Relaxed structures from a DFT study of an adlayer of MeCp on Sc/Si-terminated ScSi(010) (axes c < a < b)

They can include metastable forms and reference structures, such as a clean host or a free molecule. Learned potentials proposed many of the starting structures, and made any amorphous part.

A slab (C42H49Sc44Si44), relaxed in rev-vdW-DF2 with the first 44 atoms held:
179
Lattice="13.552 0 0 -4.034 11.804 0 0 0 27.5" pbc="T T F"
Sc 0.741 0.536 6
Sc 8.998 1.61 6
Sc 3.703 2.683 6
Sc 11.96 3.756 6
Sc 6.666 4.829 6
Sc 1.371 5.902 6
Sc 9.628 6.975 6
Sc 4.334 8.048 6
Sc -0.961 9.121 6
Sc 7.296 10.194 6
Sc 2.001 11.267 6
Si 3.388 0 6.562
Si 11.645 1.073 6.562
Si 6.35 2.146 6.562
Si 1.056 3.219 6.562
Si 9.313 4.292 6.562
Si 4.018 5.365 6.562
Si -1.276 6.439 6.562
Si 6.981 7.512 6.562
Si 1.686 8.585 6.562
Si 9.943 9.658 6.562
Si 4.649 10.731 6.562
Si 10.164 0 8.182
Si 4.869 1.073 8.182
Si -0.425 2.146 8.182
Si 7.832 3.219 8.182
Si 2.537 4.292 8.182
Si 10.794 5.365 8.182
Si 5.5 6.439 8.182
Si 0.205 7.512 8.182
Si 8.462 8.585 8.182
Si 3.167 9.658 8.182
Si -2.127 10.731 8.182
Sc 7.517 0.536 8.744
Sc 2.222 1.61 8.744
Sc 10.479 2.683 8.744
Sc 5.184 3.756 8.744
Sc -0.11 4.829 8.744
Sc 8.147 5.902 8.744
Sc 2.852 6.975 8.744
Sc -2.442 8.048 8.744
Sc 5.815 9.121 8.744
Sc 0.52 10.194 8.744
Sc 8.777 11.267 8.744
Sc -0.419 2.155 10.93
Sc 10.796 5.375 10.938
Sc 0.22 7.521 10.942
Sc 8.476 8.575 10.947
Sc -2.115 10.726 10.948
Sc 10.168 0.01 10.951
Sc 4.876 1.07 10.96
Sc 7.827 3.217 10.956
Sc 2.533 4.27 10.957
Sc 5.517 6.439 10.957
Sc 3.169 9.647 10.969
Si 8.781 11.265 11.429
Si 7.511 0.522 11.533
Si 2.245 1.603 11.497
Si 10.476 2.695 11.492
Si 5.178 3.754 11.533
Si -0.111 4.833 11.457
Si 8.158 5.899 11.524
Si 2.868 6.955 11.507
Si -2.435 8.047 11.493
Si 5.826 9.123 11.513
Si 0.536 10.211 11.518
Si 0.728 0.518 12.979
Si 11.959 3.804 13.041
Si 7.354 10.226 13.046
Si 9.017 1.607 13.073
Si 3.691 2.649 13.106
Si 6.661 4.858 13.106
Si 1.359 5.838 13.052
Si 9.669 6.964 13.1
Si 4.347 8.035 13.081
Si -0.963 9.139 13.053
Si 1.991 11.242 13.163
Sc 11.747 1.119 13.713
Sc 6.364 2.15 13.735
Sc -1.202 6.46 13.74
Sc 7.051 7.59 13.803
Sc 1.665 8.5 13.772
Sc 9.944 9.682 13.797
Sc 0.959 3.128 13.869
Sc 9.313 4.273 13.859
Sc 3.961 5.357 13.88
Sc 4.731 10.728 13.86
Sc -0.711 11.757 14.005
H 11.581 2.553 15.345
H 9.65 2.737 15.288
H 7.964 4.964 15.403
H -1.491 7.857 15.4
H 8.267 6.788 15.647
H 0.612 9.277 15.579
H -3.415 11.041 15.614
H 1.364 1.727 15.702
H 5.142 2.423 15.661
H 10.237 8.363 15.671
C -2.368 11.329 15.748
C 2.049 0.894 15.828
C 12.545 2.193 15.753
H 6.545 3.601 15.815
H 6.179 0.631 15.887
H 7.595 1.801 15.868
C -0.603 7.445 15.915
H 7.158 10.237 15.943
H 2.616 3.36 16.045
H -0.253 4.316 15.975
C 3.173 4.289 15.986
C 2.606 5.583 15.999
H 1.548 5.818 15.995
C 0.627 8.244 15.983
H 5.217 8.43 15.995
C 5.067 9.499 15.985
C 6.097 10.457 15.964
C 5.5 11.736 16.023
H 10.042 0.882 16.145
C 9.508 3.435 16.131
C 4.585 4.417 16.073
C 4.886 5.801 16.111
C 3.657 6.516 16.071
H 3.526 7.585 16.14
C 8.136 7.789 16.078
C 9.27 8.7 16.083
C 3.823 10.182 16.064
C 4.093 11.573 16.105
C 5.551 3.307 16.186
C 8.595 4.545 16.205
H 5.886 6.209 16.24
H 2.838 9.727 16.151
C 7.171 0.878 16.305
C -0.194 3.271 16.303
C -1.372 10.567 16.411
C 3.282 0.948 16.504
H -1.424 9.506 16.629
H 12.106 0.158 16.657
C 12.595 1.129 16.723
H 11.024 5.586 16.723
H 3.769 1.845 16.861
C -0.371 11.441 16.887
C -0.755 6.76 17.147
H 5.72 2.986 17.229
C 1.174 7.99 17.268
C 7.409 8.042 17.266
C 9.172 9.469 17.274
H 7.027 1.119 17.372
C 0.317 2.849 17.544
C 9.854 3.083 17.452
H 1.636 10.755 17.456
C 8.401 4.843 17.563
C -1.943 5.967 17.575
H 6.502 7.54 17.601
H 9.872 10.229 17.613
H 10.566 2.313 17.747
H 2.087 8.421 17.677
C -0.14 1.52 17.771
C 0.365 7.073 17.947
C 0.698 11.122 17.889
H 7.808 5.662 17.962
C 8.013 9.095 17.974
H 1.354 4.635 18.188
H -1.66 5.101 18.191
H 10.925 6.595 18.172
C 9.179 3.948 18.332
H 4.975 0.218 18.475
C 1.189 3.598 18.499
H 0.142 0.902 18.626
H 2.178 3.117 18.606
H 0.345 10.345 18.581
H 0.556 6.675 18.943
H 6.773 10.574 18.938
C 7.469 9.757 19.201
H 0.734 3.604 19.503
C 9.356 3.996 19.817
H 6.911 9.046 19.828
H 8.272 10.195 19.812
H 10.129 4.73 20.107
H 9.67 3.02 20.215
H 8.427 4.293 20.325

A slab (C42H49Sc44Si44), relaxed in rev-vdW-DF2 with the first 44 atoms held:
179
Lattice="13.552 0 0 -4.034 11.804 0 0 0 27.5" pbc="T T F"
Sc 0.741 0.536 6
Sc 8.998 1.61 6
Sc 3.703 2.683 6
Sc 11.96 3.756 6
Sc 6.666 4.829 6
Sc 1.371 5.902 6
Sc 9.628 6.975 6
Sc 4.334 8.048 6
Sc -0.961 9.121 6
Sc 7.296 10.194 6
Sc 2.001 11.267 6
Si 3.388 0 6.562
Si 11.645 1.073 6.562
Si 6.35 2.146 6.562
Si 1.056 3.219 6.562
Si 9.313 4.292 6.562
Si 4.018 5.365 6.562
Si -1.276 6.439 6.562
Si 6.981 7.512 6.562
Si 1.686 8.585 6.562
Si 9.943 9.658 6.562
Si 4.649 10.731 6.562
Si 10.164 0 8.182
Si 4.869 1.073 8.182
Si -0.425 2.146 8.182
Si 7.832 3.219 8.182
Si 2.537 4.292 8.182
Si 10.794 5.365 8.182
Si 5.5 6.439 8.182
Si 0.205 7.512 8.182
Si 8.462 8.585 8.182
Si 3.167 9.658 8.182
Si -2.127 10.731 8.182
Sc 7.517 0.536 8.744
Sc 2.222 1.61 8.744
Sc 10.479 2.683 8.744
Sc 5.184 3.756 8.744
Sc -0.11 4.829 8.744
Sc 8.147 5.902 8.744
Sc 2.852 6.975 8.744
Sc -2.442 8.048 8.744
Sc 5.815 9.121 8.744
Sc 0.52 10.194 8.744
Sc 8.777 11.267 8.744
Sc 10.166 0.019 10.948
Sc -0.417 2.155 10.929
Sc 10.797 5.38 10.936
Sc 0.213 7.524 10.942
Sc 8.469 8.577 10.942
Sc -2.119 10.729 10.948
Sc 4.878 1.077 10.962
Sc 7.825 3.223 10.954
Sc 2.535 4.274 10.958
Sc 5.509 6.445 10.957
Sc 3.16 9.659 10.966
Si 8.78 11.265 11.426
Si 7.515 0.538 11.545
Si 2.246 1.606 11.507
Si 10.474 2.702 11.494
Si 5.182 3.765 11.545
Si -0.11 4.835 11.455
Si 8.15 5.897 11.526
Si 2.859 6.965 11.506
Si -2.44 8.052 11.489
Si 5.816 9.132 11.498
Si 0.527 10.215 11.521
Si 0.726 0.511 12.981
Si 11.973 3.8 13.038
Si 1.35 5.841 13.048
Si 7.342 10.229 13.037
Si 9.024 1.638 13.096
Si 3.697 2.659 13.117
Si 6.668 4.867 13.138
Si 9.66 6.975 13.083
Si 4.338 8.056 13.072
Si -0.979 9.139 13.06
Si 1.983 11.248 13.155
Sc 11.735 1.097 13.689
Sc 6.372 2.158 13.733
Sc -1.193 6.477 13.768
Sc 7.013 7.61 13.77
Sc 1.648 8.508 13.761
Sc 9.924 9.676 13.799
Sc 4.723 10.75 13.84
Sc 0.965 3.118 13.874
Sc 9.332 4.297 13.864
Sc 3.948 5.376 13.871
Sc -0.707 11.763 14
H 11.549 2.319 15.408
H 0.411 9.179 15.475
H 10.912 3.911 15.616
H 9.187 5.822 15.633
H -1.668 7.704 15.576
H 10.032 8.182 15.595
H -3.403 11.057 15.643
H 6.217 0.803 15.735
H 1.385 1.751 15.704
H 5.245 2.577 15.693
H 7.806 6.818 15.685
C 2.071 0.915 15.813
H 7.677 1.944 15.78
C 12.549 2.064 15.802
C -2.356 11.351 15.769
H 6.596 3.806 15.878
H -0.322 4.231 15.926
C 0.503 8.17 15.93
C 9.535 0.009 15.968
H 10.054 0.96 16.04
C 3.187 4.341 16.009
C 2.564 5.608 15.98
H 1.497 5.799 15.97
C 3.575 6.587 16.017
C -0.726 7.365 16.048
H 3.409 7.653 16.045
H 5.114 8.518 16.041
C 4.998 9.589 16.003
C 3.776 10.31 16.042
H 7.113 10.264 15.952
C 6.059 10.516 15.962
C 4.089 11.694 16.038
H 2.668 3.391 16.089
C 4.592 4.533 16.095
C 4.832 5.927 16.087
C 7.9 7.822 16.123
C 9.127 8.607 16.059
H 2.776 9.892 16.118
C 7.201 1.032 16.195
C 5.608 3.471 16.234
C 9.984 3.84 16.192
C 9.034 4.904 16.21
H 5.809 6.384 16.202
C -0.22 3.2 16.291
C -1.35 10.595 16.421
C 3.325 0.972 16.453
H -1.406 9.536 16.655
H 12.158 0.082 16.814
C 12.64 1.057 16.825
H 3.835 1.872 16.772
C -0.331 11.471 16.858
C 1.161 8.039 17.184
H 6.996 1.27 17.25
H 5.749 3.147 17.28
C 7.273 8.134 17.347
C 9.164 9.382 17.252
C 9.805 3.087 17.375
C 8.283 4.79 17.4
C -0.761 6.804 17.353
H 1.715 10.899 17.423
C 0.318 2.852 17.545
H 2.089 8.521 17.483
H 10.702 6.315 17.618
H 9.954 10.066 17.552
H 10.412 2.243 17.702
H 7.491 5.46 17.731
H 6.342 7.713 17.727
C -0.094 1.522 17.841
H 11.793 4.943 17.852
C 0.747 11.174 17.856
C -1.86 6.03 18.001
C 0.427 7.191 18.012
C 8.018 9.121 18.018
C 8.743 3.658 18.106
H 1.236 4.72 18.137
H 4.951 0.256 18.488
C 1.157 3.678 18.465
H 0.441 10.344 18.506
H 2.181 3.274 18.557
H 0.208 0.96 18.727
H 0.703 6.896 19.025
H -1.851 6.209 19.087
H 6.95 10.68 19.062
H 7.268 2.503 19.215
C 7.616 9.825 19.276
C 8.169 3.123 19.382
H 0.722 3.667 19.479
H 8.492 10.219 19.813
H 8.897 2.491 19.91
H 7.072 9.153 19.957
H 7.869 3.938 20.058

A slab (C42H49Sc44Si44), relaxed in rev-vdW-DF2 with the first 44 atoms held:
179
Lattice="13.552 0 0 -4.034 11.804 0 0 0 27.5" pbc="T T F"
Sc 0.741 0.536 6
Sc 8.998 1.61 6
Sc 3.703 2.683 6
Sc 11.96 3.756 6
Sc 6.666 4.829 6
Sc 1.371 5.902 6
Sc 9.628 6.975 6
Sc 4.334 8.048 6
Sc -0.961 9.121 6
Sc 7.296 10.194 6
Sc 2.001 11.267 6
Si 3.388 0 6.562
Si 11.645 1.073 6.562
Si 6.35 2.146 6.562
Si 1.056 3.219 6.562
Si 9.313 4.292 6.562
Si 4.018 5.365 6.562
Si -1.276 6.439 6.562
Si 6.981 7.512 6.562
Si 1.686 8.585 6.562
Si 9.943 9.658 6.562
Si 4.649 10.731 6.562
Si 10.164 0 8.182
Si 4.869 1.073 8.182
Si -0.425 2.146 8.182
Si 7.832 3.219 8.182
Si 2.537 4.292 8.182
Si 10.794 5.365 8.182
Si 5.5 6.439 8.182
Si 0.205 7.512 8.182
Si 8.462 8.585 8.182
Si 3.167 9.658 8.182
Si -2.127 10.731 8.182
Sc 7.517 0.536 8.744
Sc 2.222 1.61 8.744
Sc 10.479 2.683 8.744
Sc 5.184 3.756 8.744
Sc -0.11 4.829 8.744
Sc 8.147 5.902 8.744
Sc 2.852 6.975 8.744
Sc -2.442 8.048 8.744
Sc 5.815 9.121 8.744
Sc 0.52 10.194 8.744
Sc 8.777 11.267 8.744
Sc 4.861 1.078 10.939
Sc -0.426 2.156 10.947
Sc 7.829 3.215 10.943
Sc 10.801 5.372 10.926
Sc 0.229 7.521 10.95
Sc 8.454 8.58 10.948
Sc -2.131 10.727 10.936
Sc 10.159 0.009 10.958
Sc 2.53 4.278 10.961
Sc 5.518 6.448 10.96
Sc 3.158 9.639 10.978
Si 7.502 0.524 11.519
Si 2.222 1.601 11.48
Si 10.467 2.692 11.498
Si 5.178 3.763 11.521
Si -0.097 4.85 11.479
Si 8.164 5.896 11.501
Si 2.871 6.946 11.517
Si -2.44 8.04 11.476
Si 5.807 9.13 11.536
Si 0.523 10.212 11.498
Si 8.768 11.262 11.471
Si 0.751 0.514 13.042
Si 11.941 3.834 13.023
Si -0.974 9.138 13.024
Si 8.995 1.599 13.086
Si 3.659 2.672 13.071
Si 6.688 4.855 13.085
Si 1.391 5.857 13.109
Si 9.67 6.941 13.073
Si 4.331 8.013 13.095
Si 7.291 10.243 13.087
Si 1.96 11.269 13.139
Sc 11.766 1.154 13.723
Sc 6.321 2.165 13.658
Sc 9.868 9.632 13.741
Sc -1.197 6.493 13.773
Sc 7.066 7.578 13.81
Sc 1.666 8.541 13.81
Sc 0.907 3.159 13.853
Sc 9.317 4.255 13.863
Sc 4.067 5.311 13.945
Sc 4.589 10.76 13.904
Sc -0.695 11.802 13.855
H 9.615 2.633 15.262
H 11.676 2.643 15.331
H -1.727 10.397 15.342
H 2.512 1.35 15.413
H -1.482 8.033 15.44
H 7.943 4.843 15.456
C 12.696 2.268 15.562
H 10.323 8.358 15.579
H 5.228 2.016 15.725
H 6.754 3.1 15.694
H 8.384 6.737 15.693
H 0.669 9.378 15.697
H 5.678 8.546 15.773
C -0.606 7.568 15.917
C 9.342 8.716 15.936
C 5.162 9.492 15.859
C 3.757 9.668 15.948
H 2.817 3.207 16.034
C 3.436 4.099 16.022
C 4.858 4.119 16.029
C 8.239 7.77 16.033
C 0.644 8.318 16.02
H 3.018 8.87 15.955
H 12.489 0.054 16.071
C 2.981 0.638 16.117
C 5.741 2.922 16.119
C 9.56 3.357 16.096
H -0.18 4.358 16.101
C 5.769 10.749 16.07
H 6.837 10.915 16.131
C -1.324 11.031 16.15
H 1.421 11.667 16.085
C 8.633 4.451 16.224
C 2.957 5.424 16.159
C 5.25 5.479 16.16
H 1.918 5.727 16.233
C 12.859 1.05 16.332
C -0.073 3.279 16.259
H 6.27 5.827 16.294
C 4.08 6.276 16.253
C 3.496 11.017 16.297
C 4.738 11.695 16.314
H 4.06 7.339 16.443
H 8.908 0.935 16.59
H 11.078 5.538 16.592
C 2.208 11.517 16.843
C 9.222 9.611 17.028
C -0.733 6.753 17.069
H 5.969 2.671 17.168
C 1.231 7.918 17.249
C 7.509 8.127 17.19
H 9.933 10.395 17.27
H 6.39 0.656 17.382
C 3.37 1.007 17.43
C 0.128 1.31 17.412
C 0.481 2.695 17.407
C 9.991 3.013 17.396
C -1.073 10.567 17.447
C -1.934 5.961 17.457
H 10.717 2.237 17.642
C 8.518 4.75 17.59
H 6.627 7.618 17.582
H 1.801 10.791 17.561
H 2.159 8.297 17.677
H 3.63 2.011 17.762
C 8.076 9.277 17.774
H -1.135 9.531 17.778
C 0.423 6.947 17.853
H 7.939 5.563 18.023
H 10.892 6.599 17.992
H 0.506 0.585 18.132
H -1.674 5.123 18.117
H 1.843 4.192 18.196
C -0.668 11.669 18.242
C 9.355 3.867 18.314
C 1.186 3.38 18.532
H 6.825 10.801 18.663
H 0.643 6.43 18.787
C 7.545 10.018 18.961
H 1.778 2.665 19.12
H 0.44 3.826 19.214
H 8.354 10.515 19.517
H 7.018 9.342 19.65
C -0.218 11.596 19.668
C 9.61 3.917 19.787
H 0.834 11.268 19.752
H 10.33 4.714 20.047
H 3.744 0.773 20.162
H 10.027 2.967 20.151
H -0.821 10.878 20.244
H 8.688 4.125 20.35

A slab (C42H49Sc44Si44), relaxed in rev-vdW-DF2 with the first 44 atoms held:
179
Lattice="13.552 0 0 -4.034 11.804 0 0 0 27.5" pbc="T T F"
Sc 0.741 0.536 6
Sc 8.998 1.61 6
Sc 3.703 2.683 6
Sc 11.96 3.756 6
Sc 6.666 4.829 6
Sc 1.371 5.902 6
Sc 9.628 6.975 6
Sc 4.334 8.048 6
Sc -0.961 9.121 6
Sc 7.296 10.194 6
Sc 2.001 11.267 6
Si 3.388 0 6.562
Si 11.645 1.073 6.562
Si 6.35 2.146 6.562
Si 1.056 3.219 6.562
Si 9.313 4.292 6.562
Si 4.018 5.365 6.562
Si -1.276 6.439 6.562
Si 6.981 7.512 6.562
Si 1.686 8.585 6.562
Si 9.943 9.658 6.562
Si 4.649 10.731 6.562
Si 10.164 0 8.182
Si 4.869 1.073 8.182
Si -0.425 2.146 8.182
Si 7.832 3.219 8.182
Si 2.537 4.292 8.182
Si 10.794 5.365 8.182
Si 5.5 6.439 8.182
Si 0.205 7.512 8.182
Si 8.462 8.585 8.182
Si 3.167 9.658 8.182
Si -2.127 10.731 8.182
Sc 7.517 0.536 8.744
Sc 2.222 1.61 8.744
Sc 10.479 2.683 8.744
Sc 5.184 3.756 8.744
Sc -0.11 4.829 8.744
Sc 8.147 5.902 8.744
Sc 2.852 6.975 8.744
Sc -2.442 8.048 8.744
Sc 5.815 9.121 8.744
Sc 0.52 10.194 8.744
Sc 8.777 11.267 8.744
Sc 4.857 1.074 10.932
Sc -0.429 2.148 10.944
Sc 7.826 3.216 10.935
Sc 10.806 5.365 10.934
Sc 8.446 8.585 10.95
Sc -2.148 10.707 10.931
Sc 10.144 0.01 10.958
Sc 2.531 4.277 10.962
Sc 5.511 6.448 10.96
Sc 0.215 7.505 10.959
Sc 3.16 9.646 10.969
Si 7.503 0.533 11.516
Si 2.215 1.589 11.476
Si 10.466 2.687 11.503
Si 5.174 3.764 11.526
Si -0.086 4.842 11.5
Si 8.156 5.892 11.475
Si 2.864 6.945 11.521
Si -2.445 8.036 11.491
Si 5.798 9.137 11.528
Si 0.501 10.195 11.492
Si 8.747 11.257 11.479
Si 0.751 0.483 13.034
Si 11.956 3.806 13.017
Si 9.639 6.936 13.04
Si 8.977 1.612 13.102
Si 3.652 2.658 13.076
Si 6.706 4.851 13.079
Si 1.404 5.86 13.139
Si 4.338 8.026 13.093
Si -0.987 9.115 13.068
Si 7.247 10.257 13.103
Si 1.958 11.283 13.115
Sc 6.313 2.16 13.632
Sc 11.748 1.14 13.74
Sc 1.667 8.6 13.663
Sc 9.848 9.63 13.722
Sc 0.959 3.084 13.805
Sc 7.05 7.573 13.8
Sc -0.687 11.746 13.785
Sc 9.364 4.274 13.85
Sc -1.256 6.452 13.933
Sc 4.09 5.311 13.985
Sc 4.536 10.817 14.022
H 11.943 2.685 15.309
H 9.748 8.271 15.388
H 4.984 1.849 15.504
C 12.839 2.071 15.549
H 7.92 3.857 15.486
H 9.805 1.936 15.62
H 8.039 6.457 15.608
H 0.577 9.345 15.566
H 3.047 1.204 15.683
H 3.494 8.499 15.692
H 1.755 7.927 15.821
C 8.774 8.552 15.808
H -2.898 11.226 15.816
H 6.571 2.716 15.857
H 6.109 9.089 15.897
C 3.893 9.476 15.938
H 11.949 0.031 16.014
C 4.82 3.973 16.014
C -0.306 7.416 16.03
C -1.692 7.698 16.03
H -2.082 8.704 16.039
C 5.279 9.77 16.038
C 3.206 0.202 16.128
C 5.49 2.648 16.089
H 0.534 3.837 16.142
C 3.431 4.239 16.148
C 5.499 5.208 16.101
H 6.573 5.315 16.118
C -0.166 6.011 16.134
C 11.156 6.479 16.147
C 7.877 7.446 16.066
C 0.8 8.402 16.123
C 9.789 2.83 16.241
H 2.659 3.477 16.21
C 8.799 3.87 16.156
C -1.449 5.431 16.209
H 0.783 5.503 16.188
C 12.616 0.854 16.297
C 0.309 2.783 16.28
C 3.273 5.638 16.336
C 4.552 6.235 16.297
H 10.087 6.355 16.266
C -1.942 11.116 16.33
H 11.861 4.389 16.376
C 3.166 10.62 16.352
H 2.087 10.704 16.444
H 4.782 7.276 16.481
C 5.386 11.098 16.515
H 2.358 6.16 16.574
C 4.086 11.605 16.778
H 6.299 11.59 16.834
C 8.663 9.418 16.933
H 5.487 2.286 17.124
H 9.245 10.315 17.089
H 0.983 8.743 17.153
C 0.062 11.783 17.231
H 7.841 1.936 17.266
C 7.273 7.668 17.32
H 5.032 0.488 17.419
C -0.142 0.878 17.432
C 0.641 2.066 17.434
C 8.808 4.556 17.407
C 10.425 2.956 17.487
C -1.7 10.379 17.498
C 7.821 0.936 17.712
H 8.201 5.411 17.686
H 6.548 7.024 17.813
C 7.734 8.898 17.841
H 11.237 2.329 17.853
H -2.352 9.621 17.931
C -0.46 10.783 18.052
H 13.486 0.108 18.196
H 6.849 0.78 18.201
C 9.829 4.02 18.202
H 2.568 1.874 18.372
H 8.585 0.959 18.503
C 1.623 2.43 18.499
H 1.854 3.504 18.5
H 6.333 10.102 18.959
C 7.27 9.539 19.111
H 0.222 9.131 19.287
C 0.174 10.234 19.295
H 11.156 5.241 19.384
H 1.198 10.613 19.424
H 1.227 2.163 19.491
C 10.294 4.562 19.517
H 8.017 10.246 19.5
H 7.077 8.788 19.891
H 9.502 5.135 20.02
H 10.62 3.757 20.194
H -0.397 10.512 20.196
